Relaxed surfaces of Ca2HMnPBaF4 (R3m)

Miller indices refer to the conventional cell with roughly a = 4.0 Å, c = 35.3 Å. A slab's termination, or an adsorbate's site, needn't be the most stable one. Unless it was free, the lattice is the bulk crystal's, which may come from another functional.

A (0001) slab (4 Ba, 8 Ca, 16 F, 4 H, 4 Mn and 4 P atoms), relaxed in r2SCAN with the first 20 atoms held:
40
Lattice="7.0234 0 0 0 8.0618 0 0 0 25.8518" pbc="T T F"
P 1.173 2.02 11.279
P 4.684 4.027 11.279
P 1.173 6.05 11.279
P 4.684 8.058 11.279
Mn 3.516 2.029 11.851
Mn 0.004 4.017 11.851
Mn 3.516 6.06 11.851
Mn 0.004 8.048 11.851
H 3.51 2.021 13.629
H 7.021 4.026 13.629
H 3.51 6.051 13.629
H 7.021 8.057 13.629
Ca 2.336 0.003 14.248
Ca 5.848 2.013 14.248
Ca 2.336 4.034 14.248
Ca 5.848 6.043 14.248
F 4.681 0.004 14.969
F 1.169 2.011 14.969
F 4.681 4.035 14.969
F 1.169 6.042 14.969
F 3.525 2.018 7.957
F 0.014 4.029 7.957
F 3.525 6.049 7.957
F 0.014 8.06 7.957
Ba 2.349 0.003 9.003
Ba 5.861 2.012 9.003
Ba 2.349 4.034 9.003
Ba 5.861 6.043 9.003
F 5.855 2.017 16.509
F 2.344 4.029 16.509
F 5.855 6.048 16.509
F 2.344 8.06 16.509
Ca 4.683 0.001 17.229
Ca 1.172 2.015 17.229
Ca 4.683 4.031 17.229
Ca 1.172 6.046 17.229
F 0.007 0.001 17.928
F 3.519 2.014 17.928
F 0.007 4.032 17.928
F 3.519 6.045 17.928

A (11-20) slab (12 Ba, 24 Ca, 48 F, 12 H, 12 Mn and 12 P atoms), relaxed in r2SCAN:
120
Lattice="7.0234 0 0 -2.3354 23.3587 0 0 0 25.8859" pbc="T T F"
H 1.763 0.793 7.243
H 4.107 12.472 7.243
Ba 3.481 5.315 7.627
Ba -1.198 16.995 7.627
P 5.69 2.843 7.8
F 1.126 6.422 7.762
P 1.01 14.522 7.8
F 3.47 18.101 7.762
Mn 0.912 2.194 7.899
Mn 3.256 13.873 7.899
F 3.345 7.958 8.054
F 6.014 9.444 8.101
F -1.334 19.638 8.054
F 1.334 21.124 8.101
Ca 3.716 0.038 8.198
F 1.207 10.891 8.24
Ca -0.963 11.717 8.198
F 3.551 22.571 8.24
Ca 1.176 8.642 8.327
Ca 3.52 20.321 8.327
P 2.314 2.989 9.732
Ba -0.03 5.166 9.719
F 4.611 6.263 9.716
P 4.658 14.669 9.732
Ba 2.314 16.846 9.719
F -0.069 17.943 9.716
Mn 4.691 2.462 9.921
Ca 4.668 8.637 9.869
F 4.613 10.983 9.927
Mn 0.011 14.141 9.921
Ca -0.012 20.316 9.869
F -0.067 22.662 9.927
H 4.661 0.662 10.105
F -0.035 7.878 10.068
Ca 2.271 11.649 10.102
H -0.019 12.342 10.105
F 2.309 19.557 10.068
Ca 4.615 23.328 10.102
F 2.341 9.369 10.156
F 4.685 21.048 10.156
H 1.169 0.66 11.94
Mn 1.198 2.454 11.881
Ba 3.521 5.213 11.881
F 1.149 6.253 11.9
F 3.548 7.874 11.935
F 5.837 9.409 11.941
H 3.513 12.339 11.94
Mn 3.542 14.134 11.881
Ba -1.158 16.892 11.881
F 3.493 17.932 11.9
F -1.131 19.553 11.935
F 1.158 21.089 11.941
Ca 3.479 0.014 11.981
P 5.871 2.977 11.979
Ca 1.141 8.582 12.041
F 1.125 10.931 12.003
Ca 5.823 11.694 11.981
P 1.192 14.657 11.979
Ca 3.485 20.261 12.041
F 3.469 22.61 12.003
Ca 4.652 8.582 13.845
Ca -0.027 20.261 13.845
Ca 6.991 0.014 13.904
H 4.681 0.66 13.946
P 2.359 2.977 13.907
F 2.326 9.409 13.945
F 4.637 10.931 13.883
Ca 2.311 11.694 13.904
H 0.001 12.339 13.946
P 4.703 14.657 13.907
F 4.67 21.089 13.945
F -0.043 22.61 13.883
Mn 4.709 2.454 14.005
Ba 0.009 5.213 14.005
F 4.661 6.253 13.985
F 0.037 7.874 13.951
Mn 0.03 14.134 14.005
Ba 2.353 16.892 14.005
F -0.018 17.932 13.985
F 2.381 19.553 13.951
F 5.852 9.369 15.73
F 1.173 21.048 15.73
H 1.149 0.662 15.781
F 3.476 7.878 15.818
Ca 5.783 11.649 15.784
H 3.493 12.342 15.781
F -1.203 19.557 15.818
Ca 1.103 23.328 15.784
Mn 1.179 2.462 15.965
Ca 1.156 8.637 16.017
F 1.101 10.983 15.959
Mn 3.523 14.141 15.965
Ca 3.5 20.316 16.017
F 3.445 22.662 15.959
P 5.826 2.989 16.154
Ba 3.482 5.166 16.167
F 1.099 6.263 16.17
P 1.146 14.669 16.154
Ba -1.198 16.846 16.167
F 3.443 17.943 16.17
Ca 4.688 8.642 17.559
F 4.719 10.891 17.646
Ca 0.008 20.321 17.559
F 0.04 22.571 17.646
Ca 0.204 0.038 17.688
Ca 2.548 11.717 17.688
F -0.166 7.958 17.832
F 2.502 9.444 17.785
F 2.178 19.638 17.832
F 4.846 21.124 17.785
Mn 4.424 2.194 17.987
Mn -0.256 13.873 17.987
P 2.178 2.843 18.085
F 4.637 6.422 18.124
P 4.522 14.522 18.085
F -0.042 18.101 18.124
Ba -0.03 5.315 18.259
Ba 2.314 16.995 18.259
H 5.275 0.793 18.643
H 0.596 12.472 18.643

A (01-15) slab (16 Ba, 32 Ca, 64 F, 16 H, 16 Mn and 16 P atoms, net moment 1.6 μB), relaxed in r2SCAN with the first 72 atoms held:
160
Lattice="8.0618 0 0 0 26.1302 0 0 0 27.2951" pbc="T T F"
F 2.013 5.944 11.335
F 6.044 5.944 11.335
F 0.002 19.009 11.335
F 4.033 19.009 11.335
Mn 2.029 11.981 11.739
Mn 6.06 11.981 11.739
Mn 4.017 25.047 11.739
Mn 8.048 25.047 11.739
Ca 2.013 1.589 11.759
Ca 6.043 1.589 11.759
Ca 0.003 14.654 11.759
Ca 4.034 14.654 11.759
Ca 0 4.802 12.07
Ca 4.031 4.802 12.07
Ca 2.016 17.867 12.07
Ca 6.047 17.867 12.07
H 4.026 0.509 12.531
H 8.057 0.509 12.531
P 4.027 10.947 12.528
P 8.058 10.947 12.528
H 2.021 13.574 12.531
H 6.051 13.574 12.531
P 2.02 24.012 12.528
P 6.05 24.012 12.528
Ba 2.011 8.4 12.567
Ba 6.042 8.4 12.567
Ba 0.004 21.465 12.567
Ba 4.035 21.465 12.567
F 2.018 3.611 12.781
F 6.049 3.611 12.781
F 4.029 16.676 12.781
F 8.06 16.676 12.781
F 4.028 6.872 13.117
F 8.059 6.872 13.117
F 2.018 19.937 13.117
F 6.049 19.937 13.117
F 2.011 1.182 14.178
F 6.042 1.182 14.178
F 0.004 14.247 14.178
F 4.035 14.247 14.178
F 0.002 4.37 14.474
F 4.033 4.37 14.474
F 2.013 17.435 14.474
F 6.044 17.435 14.474
Ca 0.003 0.015 14.899
Ca 4.034 0.015 14.899
Mn 4.017 10.408 14.879
Mn 8.048 10.408 14.879
Ca 2.013 13.08 14.899
Ca 6.043 13.08 14.899
Mn 2.029 23.473 14.879
Mn 6.06 23.473 14.879
Ca 2.016 3.228 15.209
Ca 6.047 3.228 15.209
Ca 0 16.294 15.209
Ca 4.031 16.294 15.209
Ba 0.004 6.826 15.706
Ba 4.035 6.826 15.706
P 2.02 9.373 15.667
P 6.05 9.373 15.667
H 4.026 12 15.67
H 8.057 12 15.67
Ba 2.011 19.891 15.706
Ba 6.042 19.891 15.706
P 4.027 22.438 15.667
P 8.058 22.438 15.667
H 2.021 25.065 15.67
H 6.051 25.065 15.67
F 4.029 2.037 15.92
F 8.06 2.037 15.92
F 2.018 15.102 15.92
F 6.049 15.102 15.92
F 2.019 4.239 8.117
F 6.044 4.272 8.126
F 0.002 17.337 8.126
F 4.027 17.304 8.117
F 0.01 7.406 8.334
F 4.038 7.409 8.346
F 2.008 20.474 8.346
F 6.037 20.471 8.334
Mn 6.062 0.482 8.48
Mn 8.046 13.547 8.48
Mn 1.985 0.359 8.747
Mn 4.062 13.424 8.747
Ca 4.059 3.173 8.795
Ca 8.034 3.186 8.786
Ca 1.987 16.238 8.795
Ca 6.074 16.251 8.786
Ca 2.019 6.336 9.087
Ca 6.051 6.355 9.09
Ca 4.027 19.402 9.087
Ca 8.057 19.42 9.09
Ba 0.02 9.975 9.229
Ba 6.027 23.04 9.229
H 2.01 2.033 9.271
Ba 4.04 9.97 9.259
P 2.003 12.524 9.285
P 6.106 12.478 9.311
H 4.036 15.098 9.271
Ba 2.007 23.035 9.259
P 8.002 25.543 9.311
P 4.044 25.589 9.285
H 6.052 2.036 9.41
H 8.056 15.101 9.41
F 0 5.171 9.763
F 4.032 5.163 9.763
F 2.015 18.229 9.763
F 6.047 18.236 9.763
F 2.023 8.501 9.948
F 6.063 8.515 9.947
F 4.023 21.566 9.948
F 8.045 21.58 9.947
F 0.026 2.741 11.036
F 4.009 2.738 11.04
F 2.038 15.804 11.04
F 6.021 15.806 11.036
F 2.018 5.283 16.335
F 6.049 5.284 16.335
F 4.029 18.348 16.335
F 8.06 18.349 16.335
F 2.005 12.707 17.19
F 6.036 12.708 17.19
F 0.011 25.773 17.19
F 4.041 25.773 17.19
F 2.012 2.853 17.537
F 6.043 2.853 17.537
F 0.003 15.918 17.537
F 4.034 15.918 17.537
Ca 4.014 11.566 17.921
Ca 8.046 11.566 17.921
Ca 2.032 24.631 17.921
Ca 6.063 24.631 17.921
Mn 1.994 8.825 18.137
Mn 6.025 8.827 18.139
Mn 0.021 21.892 18.139
Mn 4.053 21.89 18.137
Ca 0.001 1.706 18.219
Ca 4.033 1.706 18.219
Ca 2.014 14.771 18.219
Ca 6.045 14.771 18.219
P 4.011 7.67 18.724
P 8.045 7.669 18.725
H 1.989 10.531 18.716
H 6.021 10.533 18.719
P 2.036 20.735 18.724
P 6.063 20.734 18.725
H 0.026 23.598 18.719
H 4.057 23.596 18.716
F 2.024 0.529 18.866
F 6.055 0.529 18.866
F 4.022 13.594 18.866
F 8.054 13.594 18.866
Ba 2.006 5.145 19.018
Ba 6.036 5.146 19.018
Ba 0.01 18.211 19.018
Ba 4.041 18.21 19.018
F 4.023 3.577 19.487
F 8.053 3.577 19.487
F 2.023 16.643 19.487
F 6.055 16.643 19.487

A (01-12) slab (8 Ba, 16 Ca, 32 F, 8 H, 8 Mn and 8 P atoms), relaxed in r2SCAN with the first 30 atoms held:
80
Lattice="8.0618 0 0 4.0309 11.9122 0 0 0 29.3399" pbc="T T F"
P 4.027 8.553 12.376
P 8.058 8.553 12.376
F 2.013 3.413 12.544
F 6.044 3.413 12.544
F 4.035 0.259 13.099
F 8.066 0.259 13.099
Ba 6.042 6.106 13.085
Ba 10.073 6.106 13.085
Ca 4.031 2.505 13.554
Ca 8.061 2.505 13.554
F 4.028 4.777 14.018
F 8.059 4.777 14.018
Ca 6.043 11.235 14.101
Ca 10.074 11.235 14.101
F 2.018 1.543 14.554
F 6.049 1.543 14.554
Mn 4.017 8.652 14.786
Mn 8.048 8.652 14.786
H 4.026 10.397 15.13
H 8.057 10.397 15.13
P 6.05 7.862 15.819
P 10.081 7.862 15.819
F 4.033 2.722 15.987
F 8.064 2.722 15.987
Ba 4.035 5.415 16.528
Ba 8.066 5.415 16.528
F 6.042 11.48 16.542
F 10.073 11.48 16.542
Ca 2.016 1.814 16.997
Ca 6.047 1.814 16.997
Mn 4.031 10.044 8.259
Mn 8.062 10.044 8.259
H 4.024 11.731 8.478
H 8.055 11.731 8.478
P 6.06 8.904 8.784
P 10.091 8.904 8.784
F 4.036 3.998 9.215
F 8.067 3.998 9.215
Ba 4.04 6.594 9.323
Ba 8.071 6.594 9.323
F 2.015 1.021 10.105
F 6.046 1.021 10.105
Ca 2.018 3.205 10.261
Ca 6.049 3.205 10.261
F 2.02 5.498 10.598
F 6.051 5.498 10.598
Ca 4.033 0.152 10.712
Ca 8.064 0.152 10.712
Mn 6.067 9.273 11.214
Mn 10.098 9.273 11.214
F 4.03 2.347 11.278
F 8.061 2.347 11.278
H 6.051 10.975 11.719
H 10.082 10.975 11.719
Ca 4.035 10.455 17.36
Ca 8.066 10.455 17.36
F 2.02 4.128 17.671
F 6.051 4.128 17.671
F 4.032 0.803 17.967
F 8.062 0.803 17.967
Mn 6.06 7.824 18.233
Mn 10.091 7.824 18.233
H 6.055 9.646 18.355
H 10.086 9.646 18.355
F 2.019 2.025 19.392
F 6.05 2.025 19.392
P 4.052 7.282 19.555
P 8.083 7.282 19.555
F 4.037 10.689 19.877
F 8.068 10.689 19.877
Ca 4.036 1.082 20.234
Ca 8.067 1.082 20.234
Ba 2.025 4.67 20.213
Ba 6.056 4.67 20.213
Ca 6.052 9.769 20.47
Ca 10.083 9.769 20.47
F 4.039 3.248 21.03
F 8.07 3.248 21.03
F 2.02 0.004 21.193
F 6.051 0.004 21.193
